Relaxed surfaces of TiGeSi10N16 (Pm)

Miller indices refer to the conventional cell with roughly a = 15.5 Å, b = 2.9 Å, c = 7.7 Å, beta = 120.1°. A slab's termination, or an adsorbate's site, needn't be the most stable one. Unless it was free, the lattice is the bulk crystal's, which may come from another functional.

A (10-1) slab (2 Ge, 32 N, 20 Si and 2 Ti atoms), relaxed in r2SCAN with the first 24 atoms held:
56
Lattice="2.9403 0 0 0 13.4263 0 0 0 29.9858" pbc="T T F"
N 1.47 8.91 12.132
Ti 0 12.352 12.526
N 1.47 0.057 12.631
N 1.47 4.792 12.569
Si 1.47 1.766 12.808
Si 0 5.246 13.405
N 0 2.217 13.642
N 0 6.977 13.557
Si 1.47 7.921 13.569
N 0 11.111 13.955
Si 1.47 10.663 14.733
N 0 4.595 15.019
N 1.47 8.953 14.967
Si 0 2.879 15.246
N 1.47 2.372 16.055
N 1.47 11.549 16.207
Si 0 5.647 16.395
N 1.47 6.58 16.411
Si 1.47 8.306 16.57
Ge 0 12.017 17.133
N 0 8.767 17.394
N 0 0.424 17.494
Si 1.47 1.38 17.493
N 0 4.664 17.83
N 0 5.234 7.595
Si 0 6.816 7.704
N 1.47 7.797 7.701
N 1.47 2.816 8.523
Si 0 3.852 8.547
N 1.47 10.993 8.539
Si 1.47 9.207 8.836
Ge 0 11.852 9.316
N 0 0.366 9.455
Si 1.47 1.401 9.645
N 0 8.886 9.7
N 0 4.469 10.213
Si 1.47 4.049 11.002
N 0 11.187 11.053
N 1.47 2.288 11.168
Si 0 9.488 11.366
Si 1.47 4.112 18.583
N 0 11.302 18.81
N 1.47 2.409 18.859
Si 0 9.542 18.96
N 1.47 9.113 19.755
N 1.47 4.737 20.227
Ti 0 12.308 20.446
Si 1.47 1.87 20.548
N 1.47 0.124 20.613
Si 0 4.382 21.081
N 0 2.62 21.236
Si 1.47 9.638 21.458
N 0 10.65 21.537
N 0 5.697 22.292
Si 1.47 6.667 22.284
N 1.47 8.241 22.379

A (30-1) slab (3 Ge, 48 N, 30 Si and 3 Ti atoms), relaxed in r2SCAN with the first 33 atoms held:
84
Lattice="2.9403 0 0 0 20.266 0 0 0 29.1801" pbc="T T F"
N 0 8.666 11.584
N 1.47 1.762 11.669
N 0 11.329 12.431
N 1.47 4.369 12.475
N 1.47 18.056 12.542
Si 0 14.611 12.799
N 1.47 13.671 12.962
Si 1.47 2.744 13.078
Si 1.47 11.937 13.153
Si 0 8.311 13.279
N 0 6.582 13.473
Ge 0 17.662 13.501
Si 1.47 5.655 13.639
N 0 15.901 13.946
N 0 2.408 13.965
N 1.47 8.909 13.996
N 1.47 11.553 14.848
N 0 18.586 15.125
N 1.47 4.903 15.212
Si 1.47 9.916 15.406
Si 0 1.626 15.514
N 1.47 0.683 15.658
N 0 13.729 15.82
Ti 0 15.622 15.825
Si 1.47 19.212 15.848
Si 1.47 12.848 15.99
Si 0 4.567 16.102
N 0 9.595 16.294
N 0 2.92 16.664
N 1.47 16.283 16.749
N 0 5.583 17.511
N 1.47 12.311 17.623
N 1.47 18.89 17.556
N 1.47 2.922 6.545
N 0 13.191 7.085
Si 1.47 12.222 7.248
Ge 0 2.37 7.266
N 1.47 10.654 7.416
N 0 16.445 7.523
Si 0 14.718 8.002
N 1.47 19.015 7.992
Si 1.47 17.255 8.112
N 0 1.176 8.688
Si 1.47 9.558 8.684
Si 0 19.757 8.667
N 0 8.567 8.894
N 1.47 14.578 8.905
N 1.47 17.121 9.842
N 0 3.907 10.174
N 1.47 10.564 10.161
Si 0 7.463 10.306
N 1.47 6.449 10.389
Si 1.47 15.526 10.384
N 0 19.377 10.423
Ti 0 1.947 10.493
Si 1.47 4.697 10.744
Si 1.47 18.523 10.869
Si 0 10.314 11.033
N 0 15.204 11.205
Si 0 8.96 17.953
Si 1.47 17.274 18.163
Si 1.47 6.09 18.26
N 1.47 7.985 18.317
Si 0 2.575 18.425
Ge 0 11.959 18.548
N 0 0.81 18.701
Si 1.47 20.111 18.815
N 0 17.013 19.045
N 1.47 3.24 19.071
N 0 10.235 19.104
N 1.47 5.928 19.935
N 0 12.968 20.106
N 1.47 19.037 20.247
Si 1.47 7.506 20.439
Si 0 18.072 20.497
Si 1.47 4.171 20.639
N 0 8.234 21.004
Ti 0 10.254 21.039
Si 1.47 12.913 21.026
N 0 4.017 21.38
N 1.47 11.287 21.675
Si 0 15.444 21.808
N 0 17.02 21.801
N 1.47 14.464 21.884

A (20-3) slab (5 Ge, 80 N, 50 Si and 5 Ti atoms), relaxed in r2SCAN with the first 44 atoms held:
140
Lattice="2.9403 0 0 0 41.091 0 0 0 26.5126" pbc="T T F"
Si 1.47 11.86 11.079
Si 0 20.432 11.142
Si 1.47 32.603 11.115
Ti 0 41.008 11.101
N 1.47 17.151 11.419
N 1.47 37.552 11.356
N 0 23.684 11.541
N 0 3.359 11.583
N 1.47 10.223 11.628
N 1.47 30.952 11.645
N 1.47 13.005 12.362
N 0 26.33 12.424
N 0 5.952 12.492
N 1.47 33.589 12.554
N 0 19.734 12.736
N 0 40.056 12.737
Si 0 4.308 13.036
Si 1.47 16.445 13.017
Si 0 24.692 12.967
Si 1.47 36.849 12.953
N 0 35.919 13.117
Ge 0 13.637 13.184
N 0 15.506 13.197
Si 1.47 9.886 13.324
Si 0 34.191 13.291
Si 1.47 30.66 13.354
N 1.47 8.162 13.49
N 1.47 28.948 13.498
Si 0 7.242 13.648
Si 1.47 19.413 13.621
Ti 0 27.817 13.607
Si 1.47 39.76 13.585
N 1.47 3.961 13.924
N 1.47 24.362 13.862
N 0 10.494 14.047
N 0 31.259 14.089
N 1.47 38.124 14.133
N 1.47 17.762 14.151
N 0 13.14 14.93
N 1.47 40.906 14.867
N 0 33.852 14.998
N 1.47 20.398 15.06
N 0 6.544 15.241
N 0 26.865 15.243
N 1.47 35.556 7.227
Si 0 34.576 7.37
N 0 12.133 7.45
N 0 33.007 7.51
N 1.47 38.807 7.497
N 1.47 14.906 7.592
N 0 25.227 7.568
N 0 5.03 7.714
N 1.47 18.276 7.778
N 0 0.566 8.124
Ti 0 13.749 8.1
N 0 20.889 8.144
Si 1.47 37.1 8.109
Ge 0 39.744 8.124
Si 1.47 16.471 8.291
Si 0 19.083 8.314
Si 1.47 25.088 8.267
Si 1.47 4.793 8.397
Si 1.47 1.362 8.733
Si 0 10.99 8.673
Si 1.47 21.696 8.67
Si 0 31.882 8.762
N 1.47 10.049 8.95
N 1.47 3.02 9.035
N 1.47 30.892 8.958
N 0 37.003 9.016
N 1.47 23.313 9.056
N 0 16.497 9.211
N 1.47 26.051 9.846
N 0 39.534 9.961
N 1.47 5.598 10.086
N 0 12.15 10.12
N 0 19.099 10.065
N 0 32.873 10.246
Si 1.47 8.993 10.374
N 0 28.76 10.443
Si 1.47 29.762 10.362
N 0 8.036 10.486
Ge 0 26.832 10.548
Si 0 37.907 10.53
N 1.47 1.097 10.581
Si 0 17.479 10.623
Si 1.47 2.934 10.739
Si 0 6.27 10.719
N 1.47 21.368 10.742
Si 1.47 23.241 10.738
Si 0 11.492 15.469
Si 1.47 23.741 15.507
Si 0 32.203 15.519
Si 1.47 3.305 15.552
Ge 0 0.276 15.791
N 0 2.33 15.878
Si 1.47 17.439 15.929
Si 0 20.826 15.859
N 0 22.766 15.91
Si 1.47 37.754 15.9
Si 1.47 6.233 16.072
Si 1.47 26.634 16.053
N 1.47 15.688 16.161
N 1.47 36.004 16.201
N 1.47 11.222 16.347
Ti 0 14.494 16.31
Si 0 35.017 16.286
N 1.47 31.923 16.396
N 0 18.152 16.544
N 0 38.452 16.513
N 1.47 25.022 16.636
N 1.47 4.616 16.656
N 1.47 7.193 17.539
N 0 20.759 17.536
N 1.47 27.679 17.454
N 0 0.055 17.587
N 0 13.127 17.736
N 0 33.897 17.693
Si 1.47 12.155 17.882
Si 0 22.369 17.904
Si 1.47 32.913 17.878
Ti 0 1.853 18.007
Si 0 39.31 18.125
Si 0 18.948 18.219
Si 1.47 4.542 18.42
Si 0 7.061 18.45
Si 1.47 24.911 18.372
N 1.47 23.142 18.488
Ge 0 27.568 18.494
N 1.47 2.838 18.678
N 1.47 39.165 18.835
N 1.47 18.749 18.907
N 0 5.37 18.956
N 0 25.675 18.975
N 1.47 11.041 19.132
N 1.47 31.797 19.145
Si 1.47 30.226 19.239
Si 1.47 9.483 19.292
N 0 8.518 19.432
N 0 29.252 19.374
